Relaxed structures from a DFT study of PH3 adsorbed on bare RuAl(110)

They can include metastable forms and reference structures, such as a clean host or a free molecule. Learned potentials proposed many of the starting structures, and made any amorphous part.

A slab (Al32H3PRu32), relaxed in r2SCAN+rVV10 with the first 32 atoms held:
68
Lattice="11.9071 0 0 -5.9535 8.4196 0 0 0 23" pbc="T T F"
Al 1.488 0 5
Al 4.465 0 5
Al 7.442 0 5
Al 10.419 0 5
Ru 0 2.105 5
Ru 2.977 2.105 5
Ru 5.954 2.105 5
Ru 8.93 2.105 5
Al -1.488 4.21 5
Al 1.488 4.21 5
Al 4.465 4.21 5
Al 7.442 4.21 5
Ru -2.977 6.315 5
Ru 0 6.315 5
Ru 2.977 6.315 5
Ru 5.954 6.315 5
Ru 0 0 7.105
Ru 2.977 0 7.105
Ru 5.954 0 7.105
Ru 8.93 0 7.105
Al -1.488 2.105 7.105
Al 1.488 2.105 7.105
Al 4.465 2.105 7.105
Al 7.442 2.105 7.105
Ru -2.977 4.21 7.105
Ru 0 4.21 7.105
Ru 2.977 4.21 7.105
Ru 5.954 4.21 7.105
Al -4.465 6.315 7.105
Al -1.488 6.315 7.105
Al 1.488 6.315 7.105
Al 4.465 6.315 7.105
Al 1.49 0.001 9.185
Al 4.464 0.002 9.185
Al 7.439 0.001 9.185
Ru -0.002 2.099 9.183
Ru 2.976 2.119 9.203
Ru 5.953 2.117 9.203
Ru 8.934 2.095 9.182
Al -1.489 4.21 9.195
Al 1.462 4.211 9.186
Al 4.464 4.213 9.22
Al 7.471 4.208 9.187
Ru -2.971 6.319 9.186
Ru -0.006 6.319 9.186
Ru 2.975 6.305 9.205
Ru 5.956 6.301 9.204
Al 4.468 8.416 9.188
Ru 0.004 0.024 11.282
Ru 8.925 0.024 11.28
Al -1.484 2.11 11.279
Al 1.493 2.098 11.275
Al 4.461 2.077 11.279
Al 7.44 2.098 11.272
Ru -2.958 4.198 11.329
Ru -0.017 4.204 11.325
Al -4.452 6.341 11.266
Al -1.49 6.309 11.284
Al 1.474 6.344 11.266
Al 4.467 6.373 11.273
Ru -2.971 8.414 11.28
Ru -0.005 8.417 11.282
Ru 2.964 4.232 11.436
Ru 5.966 4.224 11.433
H 1.484 4.592 12.335
H 7.446 4.584 12.333
P 4.466 4.29 13.04
H 4.475 4.781 14.382

A slab (Al32H3PRu32), relaxed in r2SCAN+rVV10 with the first 32 atoms held:
68
Lattice="11.9071 0 0 -5.9535 8.4196 0 0 0 23" pbc="T T F"
Al 1.488 0 5
Al 4.465 0 5
Al 7.442 0 5
Al 10.419 0 5
Ru 0 2.105 5
Ru 2.977 2.105 5
Ru 5.954 2.105 5
Ru 8.93 2.105 5
Al -1.488 4.21 5
Al 1.488 4.21 5
Al 4.465 4.21 5
Al 7.442 4.21 5
Ru -2.977 6.315 5
Ru 0 6.315 5
Ru 2.977 6.315 5
Ru 5.954 6.315 5
Ru 0 0 7.105
Ru 2.977 0 7.105
Ru 5.954 0 7.105
Ru 8.93 0 7.105
Al -1.488 2.105 7.105
Al 1.488 2.105 7.105
Al 4.465 2.105 7.105
Al 7.442 2.105 7.105
Ru -2.977 4.21 7.105
Ru 0 4.21 7.105
Ru 2.977 4.21 7.105
Ru 5.954 4.21 7.105
Al -4.465 6.315 7.105
Al -1.488 6.315 7.105
Al 1.488 6.315 7.105
Al 4.465 6.315 7.105
Al 1.487 0.001 9.201
Al 4.472 0 9.189
Al 7.436 0.001 9.189
Al 10.421 0 9.2
Ru 0 2.105 9.199
Ru 2.979 2.1 9.191
Ru 5.954 2.108 9.191
Ru 8.928 2.1 9.192
Al -1.495 4.21 9.188
Al 1.496 4.208 9.188
Al 4.458 4.211 9.186
Al 7.45 4.211 9.188
Ru -2.975 6.321 9.193
Ru 0.001 6.312 9.191
Ru 2.974 6.32 9.191
Ru 5.954 6.315 9.2
Ru 5.957 0.001 11.292
Ru 8.901 0.003 11.279
Al 1.488 2.095 11.283
Al 4.467 2.108 11.288
Al 7.44 2.112 11.289
Al 10.42 2.097 11.283
Ru -2.977 4.21 11.291
Ru 0.002 4.214 11.273
Ru 2.979 4.21 11.293
Ru 5.951 4.206 11.271
Al -4.467 6.324 11.286
Al -1.484 6.309 11.289
Al 1.488 6.31 11.288
Al 4.463 6.328 11.282
Ru -2.944 8.418 11.276
Ru 0.003 0.001 11.411
P 0.029 0.003 13.687
H 1.233 0.232 14.395
H 11.147 0.921 14.423
H 5.594 7.274 14.416

A slab (Al32H3PRu32), relaxed in rev-vdW-DF2 with the first 32 atoms held:
68
Lattice="11.9714 0 0 -5.9857 8.465 0 0 0 23.1242" pbc="T T F"
Al 1.496 0 5.027
Al 4.489 0 5.027
Al 7.482 0 5.027
Al 10.475 0 5.027
Ru 0 2.116 5.027
Ru 2.993 2.116 5.027
Ru 5.986 2.116 5.027
Ru 8.978 2.116 5.027
Al -1.496 4.233 5.027
Al 1.496 4.233 5.027
Al 4.489 4.233 5.027
Al 7.482 4.233 5.027
Ru -2.993 6.349 5.027
Ru 0 6.349 5.027
Ru 2.993 6.349 5.027
Ru 5.986 6.349 5.027
Ru 0 0 7.143
Ru 2.993 0 7.143
Ru 5.986 0 7.143
Ru 8.978 0 7.143
Al -1.496 2.116 7.143
Al 1.496 2.116 7.143
Al 4.489 2.116 7.143
Al 7.482 2.116 7.143
Ru -2.993 4.233 7.143
Ru 0 4.233 7.143
Ru 2.993 4.233 7.143
Ru 5.986 4.233 7.143
Al -4.489 6.349 7.143
Al -1.496 6.349 7.143
Al 1.496 6.349 7.143
Al 4.489 6.349 7.143
Al 1.504 0 9.248
Al 4.483 0.001 9.248
Al 7.489 0 9.23
Al 10.468 0 9.23
Ru -0.003 2.11 9.241
Ru 2.993 2.115 9.247
Ru 5.989 2.11 9.24
Ru 8.979 2.119 9.239
Al -1.488 4.234 9.23
Al 1.489 4.231 9.23
Al 4.497 4.231 9.23
Al 7.475 4.234 9.229
Ru -2.992 6.35 9.248
Ru 2.993 6.346 9.241
Ru 0.002 6.356 9.242
Ru 5.984 6.355 9.24
Ru 6.02 0.002 11.318
Ru 8.979 0.002 11.333
Ru 11.939 0.003 11.32
Ru -0.001 4.234 11.332
Ru 2.994 4.239 11.314
Ru 5.988 4.235 11.335
Ru 8.977 4.23 11.312
Al -1.499 2.125 11.374
Al 1.498 2.111 11.362
Al 4.488 2.111 11.361
Al 7.484 2.123 11.372
Al 1.499 6.344 11.374
Al 4.488 6.345 11.373
Al -4.489 6.362 11.362
Al -1.498 6.36 11.366
Ru 2.994 0.004 11.46
P -2.984 8.461 13.757
H 4.126 0.489 14.484
H 2.012 0.711 14.494
H -3.109 7.239 14.481

A slab (Al32H3PRu32), relaxed in vdW-DF2 with the first 32 atoms held:
68
Lattice="12.2309 0 0 -6.1155 8.6486 0 0 0 23.6256" pbc="T T F"
Al 1.528 0 5.136
Al 4.586 0 5.136
Al 7.644 0 5.136
Al 10.702 0 5.136
Ru 0 2.162 5.136
Ru 3.058 2.162 5.136
Ru 6.116 2.162 5.136
Ru 9.173 2.162 5.136
Al -1.529 4.324 5.136
Al 1.529 4.324 5.136
Al 4.586 4.324 5.136
Al 7.644 4.324 5.136
Ru -3.058 6.487 5.136
Ru 0 6.487 5.136
Ru 3.058 6.487 5.136
Ru 6.116 6.487 5.136
Ru 0 0 7.298
Ru 3.058 0 7.298
Ru 6.116 0 7.298
Ru 9.173 0 7.298
Al -1.528 2.162 7.298
Al 1.529 2.162 7.298
Al 4.586 2.162 7.298
Al 7.644 2.162 7.298
Ru -3.058 4.324 7.298
Ru 0 4.324 7.298
Ru 3.058 4.324 7.298
Ru 6.116 4.324 7.298
Al -4.586 6.487 7.298
Al -1.528 6.487 7.298
Al 1.529 6.487 7.298
Al 4.586 6.487 7.298
Al 7.655 0 9.428
Al 10.692 0 9.428
Ru -0.003 2.153 9.437
Ru 3.058 2.156 9.445
Ru 6.118 2.154 9.436
Ru 9.173 2.166 9.435
Al -1.52 4.326 9.429
Al 1.521 4.322 9.429
Al 4.595 4.322 9.428
Al 7.635 4.326 9.428
Ru -3.057 6.491 9.447
Ru 0.002 6.495 9.438
Ru 3.058 6.483 9.436
Ru 6.114 6.494 9.435
Al 1.544 -0.001 9.454
Al 4.572 0 9.454
Ru 6.151 0 11.562
Ru 9.174 0.001 11.587
Ru 12.197 0.003 11.564
Al -1.532 2.171 11.614
Al 1.53 2.158 11.597
Al 4.587 2.155 11.595
Al 7.646 2.168 11.612
Ru -0.001 4.325 11.583
Ru 3.061 4.33 11.563
Ru 6.117 4.325 11.585
Ru 9.17 4.32 11.561
Al -4.59 6.499 11.595
Al -1.529 6.495 11.6
Al 1.532 6.479 11.614
Al 4.586 6.481 11.613
Ru 3.058 0.003 11.761
P -3.056 8.64 14.131
H -3.156 7.416 14.842
H 4.166 0.506 14.853
H 2.055 0.68 14.857

A slab (Al32H3PRu32), relaxed in RPBE with the first 32 atoms held:
68
Lattice="12.0857 0 0 -6.0428 8.5458 0 0 0 23.345" pbc="T T F"
Al 1.51 0 5.075
Al 4.532 0 5.075
Al 7.554 0 5.075
Al 10.575 0 5.075
Ru 0 2.137 5.075
Ru 3.022 2.137 5.075
Ru 6.043 2.137 5.075
Ru 9.064 2.137 5.075
Al -1.51 4.273 5.075
Al 1.51 4.273 5.075
Al 4.532 4.273 5.075
Al 7.554 4.273 5.075
Ru -3.022 6.41 5.075
Ru 0 6.41 5.075
Ru 3.022 6.41 5.075
Ru 6.043 6.41 5.075
Ru 0 0 7.212
Ru 3.022 0 7.212
Ru 6.043 0 7.212
Ru 9.064 0 7.212
Al -1.51 2.137 7.212
Al 1.51 2.137 7.212
Al 4.532 2.137 7.212
Al 7.554 2.137 7.212
Ru -3.022 4.273 7.212
Ru 0 4.273 7.212
Ru 3.022 4.273 7.212
Ru 6.043 4.273 7.212
Al -4.532 6.41 7.212
Al -1.51 6.41 7.212
Al 1.51 6.41 7.212
Al 4.532 6.41 7.212
Al 1.521 -0.001 9.344
Al 4.522 0 9.343
Al 7.563 0 9.324
Al 10.566 0 9.324
Ru -0.002 2.128 9.324
Ru 3.021 2.136 9.331
Ru 6.045 2.129 9.323
Ru 9.064 2.141 9.321
Al -1.502 4.274 9.324
Al 1.502 4.272 9.325
Al 4.541 4.271 9.324
Al 7.545 4.274 9.323
Ru -3.021 6.409 9.332
Ru 0.001 6.418 9.325
Ru 3.022 6.405 9.322
Ru 6.042 6.417 9.323
Ru 6.075 0.001 11.431
Ru 12.054 0.003 11.432
Ru -0.001 4.274 11.449
Ru 3.023 4.28 11.429
Ru 9.062 4.268 11.427
Ru 9.065 0.001 11.452
Al -1.513 2.143 11.456
Al 1.515 2.129 11.452
Al 4.529 2.127 11.45
Al 7.555 2.141 11.455
Ru 6.044 4.274 11.451
Al -4.531 6.424 11.451
Al -1.514 6.421 11.454
Al 1.513 6.405 11.456
Al 4.531 6.406 11.455
Ru 3.023 0.003 11.6
P -3.018 8.543 13.91
H 4.123 0.529 14.649
H -3.101 7.321 14.641
H 2.01 0.674 14.651

A slab (Al32H3PRu32), relaxed in rev-vdW-DF2 with the first 32 atoms held:
68
Lattice="11.9714 0 0 -5.9857 8.465 0 0 0 23.1242" pbc="T T F"
Al 1.496 0 5.027
Al 4.489 0 5.027
Al 7.482 0 5.027
Al 10.475 0 5.027
Ru 0 2.116 5.027
Ru 2.993 2.116 5.027
Ru 5.986 2.116 5.027
Ru 8.978 2.116 5.027
Al -1.496 4.233 5.027
Al 1.496 4.233 5.027
Al 4.489 4.233 5.027
Al 7.482 4.233 5.027
Ru -2.993 6.349 5.027
Ru 0 6.349 5.027
Ru 2.993 6.349 5.027
Ru 5.986 6.349 5.027
Ru 0 0 7.143
Ru 2.993 0 7.143
Ru 5.986 0 7.143
Ru 8.978 0 7.143
Al -1.496 2.116 7.143
Al 1.496 2.116 7.143
Al 4.489 2.116 7.143
Al 7.482 2.116 7.143
Ru -2.993 4.233 7.143
Ru 0 4.233 7.143
Ru 2.993 4.233 7.143
Ru 5.986 4.233 7.143
Al -4.489 6.349 7.143
Al -1.496 6.349 7.143
Al 1.496 6.349 7.143
Al 4.489 6.349 7.143
Al 1.498 0.001 9.228
Al 4.489 0.002 9.224
Al 7.478 0.001 9.227
Ru -0.002 2.112 9.232
Ru 2.99 2.131 9.245
Ru 5.988 2.131 9.245
Ru 8.981 2.11 9.231
Al -1.497 4.233 9.241
Al 1.477 4.233 9.238
Al 7.505 4.232 9.239
Ru 2.99 6.336 9.25
Ru 5.988 6.333 9.25
Ru -2.988 6.352 9.236
Ru -0.005 6.351 9.236
Al 4.491 8.462 9.227
Al 4.487 4.234 9.276
Ru 0 0.035 11.321
Ru 5.976 0.003 11.32
Ru 8.977 0.034 11.317
Al 4.486 2.089 11.331
Al -4.482 6.393 11.345
Al 1.487 6.395 11.347
Al 4.489 6.424 11.338
Ru -2.982 8.463 11.319
Al -1.495 2.133 11.367
Al 1.512 2.107 11.359
Al 7.47 2.109 11.357
Ru -2.985 4.223 11.372
Ru -0.005 4.224 11.368
Al -1.495 6.339 11.375
Ru 2.984 4.257 11.495
Ru 5.994 4.25 11.491
H 7.488 4.645 12.388
H 1.49 4.65 12.392
P 4.491 4.429 13.143
H 4.503 5.284 14.307

A slab (Al32H3PRu32), relaxed in vdW-DF2 with the first 32 atoms held:
68
Lattice="12.2309 0 0 -6.1155 8.6486 0 0 0 23.6256" pbc="T T F"
Al 1.528 0 5.136
Al 4.586 0 5.136
Al 7.644 0 5.136
Al 10.702 0 5.136
Ru 0 2.162 5.136
Ru 3.058 2.162 5.136
Ru 6.116 2.162 5.136
Ru 9.173 2.162 5.136
Al -1.529 4.324 5.136
Al 1.529 4.324 5.136
Al 4.586 4.324 5.136
Al 7.644 4.324 5.136
Ru -3.058 6.487 5.136
Ru 0 6.487 5.136
Ru 3.058 6.487 5.136
Ru 6.116 6.487 5.136
Ru 0 0 7.298
Ru 3.058 0 7.298
Ru 6.116 0 7.298
Ru 9.173 0 7.298
Al -1.528 2.162 7.298
Al 1.529 2.162 7.298
Al 4.586 2.162 7.298
Al 7.644 2.162 7.298
Ru -3.058 4.324 7.298
Ru 0 4.324 7.298
Ru 3.058 4.324 7.298
Ru 6.116 4.324 7.298
Al -4.586 6.487 7.298
Al -1.528 6.487 7.298
Al 1.529 6.487 7.298
Al 4.586 6.487 7.298
Al 1.53 0.001 9.427
Al 7.641 0.001 9.426
Ru -0.001 2.159 9.426
Ru 3.052 2.181 9.436
Ru 6.12 2.182 9.436
Ru 9.174 2.158 9.425
Al -1.529 4.325 9.444
Al 1.508 4.323 9.44
Al 7.669 4.323 9.44
Ru -3.055 6.486 9.436
Ru -0.002 6.484 9.436
Ru 3.055 6.466 9.447
Ru 6.117 6.464 9.447
Al -1.528 8.646 9.422
Al 4.588 8.645 9.423
Al 4.585 4.323 9.493
Al 4.584 2.126 11.534
Ru -0.006 0.041 11.568
Ru 6.104 0.004 11.568
Ru 9.176 0.038 11.564
Al 1.553 2.148 11.597
Al -1.531 2.186 11.606
Al 7.627 2.152 11.594
Ru 0 4.303 11.624
Ru 9.175 4.308 11.629
Al -1.524 6.471 11.616
Al -4.583 6.554 11.577
Al 1.521 6.553 11.58
Al 4.585 6.569 11.559
Ru -3.043 8.646 11.567
Ru 3.06 4.35 11.773
Ru 6.113 4.346 11.769
H 1.517 4.888 12.602
H 7.657 4.886 12.6
P 4.589 4.631 13.507
H 4.601 5.804 14.347

A slab (Al32H3PRu32), relaxed in RPBE with the first 32 atoms held:
68
Lattice="12.0857 0 0 -6.0428 8.5458 0 0 0 23.345" pbc="T T F"
Al 1.51 0 5.075
Al 4.532 0 5.075
Al 7.554 0 5.075
Al 10.575 0 5.075
Ru 0 2.137 5.075
Ru 3.022 2.137 5.075
Ru 6.043 2.137 5.075
Ru 9.064 2.137 5.075
Al -1.51 4.273 5.075
Al 1.51 4.273 5.075
Al 4.532 4.273 5.075
Al 7.554 4.273 5.075
Ru -3.022 6.41 5.075
Ru 0 6.41 5.075
Ru 3.022 6.41 5.075
Ru 6.043 6.41 5.075
Ru 0 0 7.212
Ru 3.022 0 7.212
Ru 6.043 0 7.212
Ru 9.064 0 7.212
Al -1.51 2.137 7.212
Al 1.51 2.137 7.212
Al 4.532 2.137 7.212
Al 7.554 2.137 7.212
Ru -3.022 4.273 7.212
Ru 0 4.273 7.212
Ru 3.022 4.273 7.212
Ru 6.043 4.273 7.212
Al -4.532 6.41 7.212
Al -1.51 6.41 7.212
Al 1.51 6.41 7.212
Al 4.532 6.41 7.212
Al 1.513 0.001 9.322
Al 4.532 0.002 9.321
Al 7.55 0.001 9.321
Ru -0.002 2.132 9.315
Ru 9.066 2.128 9.314
Ru 3.019 2.152 9.331
Ru 6.044 2.151 9.331
Al -1.511 4.273 9.336
Al 1.488 4.274 9.327
Al 7.58 4.272 9.328
Ru -3.017 6.413 9.318
Ru -0.005 6.413 9.318
Ru 3.02 6.397 9.335
Ru 6.044 6.394 9.335
Al 4.535 8.543 9.323
Al 4.53 4.275 9.363
Ru 0.001 0.03 11.438
Ru 6.037 0.001 11.438
Ru 9.062 0.03 11.435
Al 1.521 2.13 11.443
Al 4.529 2.109 11.43
Al 7.546 2.131 11.441
Al -1.508 2.152 11.448
Al -4.523 6.446 11.431
Al 1.5 6.448 11.432
Al 4.532 6.474 11.436
Ru -3.014 8.543 11.437
Ru -3.014 4.265 11.492
Ru -0.006 4.268 11.487
Al -1.51 6.401 11.454
Ru 3.012 4.299 11.613
Ru 6.052 4.292 11.609
H 1.512 4.685 12.502
H 7.552 4.679 12.499
P 4.534 4.418 13.25
H 4.544 5.13 14.506
